Relaxed surfaces of RuCo3Al4 (Im-3m)

Miller indices refer to the conventional cell with roughly a = 5.7 Å. A slab's termination, or an adsorbate's site, needn't be the most stable one. Unless it was free, the lattice is the bulk crystal's, which may come from another functional.

A (110) slab (12 Al, 9 Co and 3 Ru atoms), relaxed in r2SCAN with the first 8 atoms held:
24
Lattice="4.973 0 0 -1.6577 4.6886 0 0 0 24.5711" pbc="T T F"
Co 0 0 11.27
Al 2.487 0 11.27
Al -0.829 2.344 11.27
Ru 1.658 2.344 11.27
Al 0.829 1.172 13.301
Co 3.315 1.172 13.301
Co 0 3.516 13.301
Al 2.487 3.516 13.301
Ru 0 0 7.206
Al 2.487 0 7.21
Al -0.829 2.344 7.21
Co 1.658 2.344 7.319
Al 0.821 1.161 9.231
Al 2.495 3.528 9.231
Co 3.321 1.168 9.263
Co -0.005 3.52 9.263
Ru 0 0 15.318
Al 2.487 0 15.332
Al -0.829 2.344 15.332
Co 1.658 2.344 15.312
Co 3.298 1.184 17.291
Co 0.017 3.504 17.291
Al 0.838 1.184 17.409
Al 2.478 3.504 17.409

A (211) slab (20 Al, 15 Co and 5 Ru atoms), relaxed in r2SCAN:
40
Lattice="4.973 0 0 0 8.1209 0 0 0 26.1415" pbc="T T F"
Al 2.449 6.018 7.313
Co 4.957 6.03 7.456
Al 0.799 0.022 8.384
Al 0.854 4.001 8.35
Ru 3.272 8.116 8.356
Co 3.298 4.095 8.456
Co 1.695 2.034 9.528
Al 4.146 2.032 9.513
Co 1.63 6.103 9.615
Al 4.101 6.124 9.614
Al 2.489 0.016 10.71
Co 4.967 0.017 10.726
Ru 0.002 4.069 10.726
Al 2.484 4.06 10.74
Al 0.839 2.04 11.87
Co 3.327 2.035 11.911
Al 0.825 6.099 11.913
Co 3.312 6.099 11.912
Ru 1.658 0.021 13.071
Al 4.144 0.01 13.071
Co 1.658 4.059 13.071
Al 4.144 4.061 13.071
Co 4.961 2.035 14.231
Co 0.004 6.099 14.23
Al 2.491 6.099 14.228
Al 2.476 2.04 14.271
Al 0.826 0.016 15.432
Co 3.322 0.017 15.415
Al 0.831 4.06 15.402
Ru 3.314 4.069 15.415
Co 1.685 6.103 16.527
Al 4.187 6.124 16.528
Co 1.62 2.034 16.614
Al 4.143 2.032 16.629
Co 0.017 4.095 17.686
Al 2.516 0.022 17.757
Al 2.461 4.001 17.791
Ru 0.043 8.116 17.786
Co 3.331 6.03 18.686
Al 0.866 6.018 18.829

A (321) slab (28 Al, 21 Co and 7 Ru atoms), relaxed in r2SCAN with the first 24 atoms held:
56
Lattice="4.973 0 0 -1.6577 12.4049 0 0 0 24.3956" pbc="T T F"
Co 1.658 4.873 10.279
Al 4.144 4.873 10.279
Al 0.829 11.076 10.279
Co 3.315 11.076 10.279
Ru 0 2.658 11.047
Al 2.487 2.658 11.047
Al -0.829 8.861 11.047
Co 1.658 8.861 11.047
Al 0.829 0.443 11.814
Co 3.315 0.443 11.814
Co 0 6.645 11.814
Al 2.487 6.645 11.814
Al 0.829 4.43 12.581
Co 3.315 4.43 12.581
Ru 0 10.633 12.581
Al 2.487 10.633 12.581
Co 1.658 2.215 13.349
Al 4.144 2.215 13.349
Al 0.829 8.418 13.349
Co 3.315 8.418 13.349
Co 0 0 14.116
Al 2.487 0 14.116
Al -0.829 6.202 14.116
Ru 1.658 6.202 14.116
Al -0.881 7.51 7.247
Al 2.449 1.387 7.293
Co -0.042 1.356 7.431
Co 1.54 7.48 7.376
Al 2.481 5.286 7.939
Co -0.002 5.33 8.04
Al -0.857 11.519 7.974
Ru 1.618 11.53 7.959
Al 0.871 3.148 8.698
Co 3.366 3.121 8.715
Co 0.008 9.308 8.725
Al 2.471 9.311 8.715
Co 1.654 0.893 9.548
Al 4.119 0.855 9.551
Al 0.805 7.082 9.557
Ru 3.294 7.092 9.551
Co 0.022 3.981 14.837
Al 2.52 3.986 14.818
Co 1.669 10.172 14.848
Al -0.844 10.177 14.879
Al 0.813 1.76 15.69
Ru 3.289 1.77 15.723
Co -0.028 7.983 15.656
Al 2.491 7.969 15.682
Co 0.004 11.913 16.314
Co 3.314 5.733 16.35
Al 2.485 11.939 16.418
Al 0.789 5.814 16.459
Co 1.724 3.666 16.973
Al 4.215 3.634 17.121
Al 0.841 9.751 17.103
Ru 3.333 9.745 17.16

A (310) slab (24 Al, 18 Co and 6 Ru atoms), relaxed in r2SCAN with the first 16 atoms held:
48
Lattice="5.7423 0 0 -2.8712 9.0794 0 0 0 24.4074" pbc="T T F"
Co 0 1.816 10.842
Ru 2.871 1.816 10.842
Al -1.436 6.356 10.842
Al 1.436 6.356 10.842
Al 1.436 0 11.75
Al 4.307 0 11.75
Co 0 4.54 11.75
Co 2.871 4.54 11.75
Al 1.436 2.724 12.658
Al 4.307 2.724 12.658
Co 0 7.264 12.658
Ru 2.871 7.264 12.658
Co 0 0.908 13.566
Co 2.871 0.908 13.566
Al -1.436 5.448 13.566
Al 1.436 5.448 13.566
Ru 0 0.169 7.263
Al 1.475 4.324 7.329
Al 4.267 4.324 7.329
Co 2.871 0.097 7.396
Co 2.871 2.634 8.133
Al -1.462 7.346 8.076
Al 1.462 7.346 8.076
Co 0 2.649 8.167
Ru 0 5.486 8.92
Co 2.871 5.476 8.984
Al 1.42 0.892 9.077
Al 4.322 0.892 9.077
Al 1.432 3.635 9.929
Al 4.31 3.635 9.929
Co 0 8.159 9.938
Co 2.871 8.159 9.933
Co 2.871 3.646 14.477
Ru 0 3.652 14.464
Al -1.414 8.179 14.491
Al 1.414 8.179 14.491
Al 1.429 1.802 15.319
Al 4.313 1.802 15.319
Co 0 6.313 15.442
Co 2.871 6.293 15.439
Co 0 0.02 16.229
Ru 2.871 0.065 16.353
Al 1.444 4.473 16.365
Al 4.299 4.473 16.365
Co 0 2.575 17.028
Co 2.871 2.643 17
Al -1.468 7.351 17.056
Al 1.468 7.351 17.056
